Monoclinic BaPbTi3O8 from first principles

This crystal was derived from Pb2Ti3O8 (C2/m; itself a constructed crystal) by replacing 50% of the Pb by Ba in an ordered pattern.

Method
We optimised the atoms and lattice with plane-wave HSE06 in our DFT code, keeping the symmetry. We then ran local-orbital LDA+U (SIESTA; U = 3.5 eV on Ti 3d) on the result. For comparison we relaxed it with r2SCAN (our DFT code).

Computing times, on virtual CPUs of a shared AMD EPYC server
Method | k-points | One run
HSE06 (our DFT code) | 5×5×5 | 86 s on 4 CPUs
r2SCAN (our DFT code) | 5×5×5 | 1.8 min on 1 CPU
LDA+U (SIESTA) | 5×5×5 | not given
rSCAN (VASP) | 5×5×5 | not given
MVS (VASP) | 5×5×5 | not given
DD-r2SCANH (our DFT code) | 3×3×3 | 1.8 min on 1 CPU
One run is the wall time to compute the 13-atom cell from scratch, at fixed geometry with those k-points, plus any analysis of its bands, orbitals and charges, which differs between methods. One run of DD-r2SCANH (our DFT code) leaves out the run for its permittivity.

Spin-orbit coupling is left out of the properties listed below, though the crystal holds Pb.

Structure
Monoclinic, Cm (No. 8), with a = 12.774 Å, b = 6.049 Å, c = 5.141 Å, β = 109.8°
O 2a (0.0907, 0, 0.400), 2a (0.9226, 0, 0.606), 2a (0.4067, 0, 0.527), 2a (0.5930, 0, 0.461), 4b (0.0924, 0.226, 0.892), 4b (0.4205, 0.278, 0.116)
Ti 2a (0.0051, 0, 0.011), 4b (0.4957, 0.240, 0.492)
Ba 2a (0.2758, 0, 0.832)
Pb 2a (0.6888, 0, 0.161)

Stability
At 0 K, HSE06 finds no imaginary vibration at the zone centre, though the machine-learned potential SevenNet-l3i5 finds it unstable, with imaginary vibration in a supercell of 26 atoms (down to 57i cm⁻¹).

Properties
Property | Method and value
Band gap (eV) | HSE06 gives 3.64, r2SCAN gives 2.63, LDA+U gives 2.76
Formation energy (eV/atom) | HSE06 gives −2.895, r2SCAN gives −3.031
Volume per atom (Å³) | HSE06 gives 14.38, r2SCAN gives 14.41
Harmonic-mean electron mass (m_e) | r2SCAN gives 2.224, LDA+U gives 2.148
Harmonic-mean hole mass (m_e) | r2SCAN gives 1.59, LDA+U gives 1.70

In HSE06 the gap is indirect.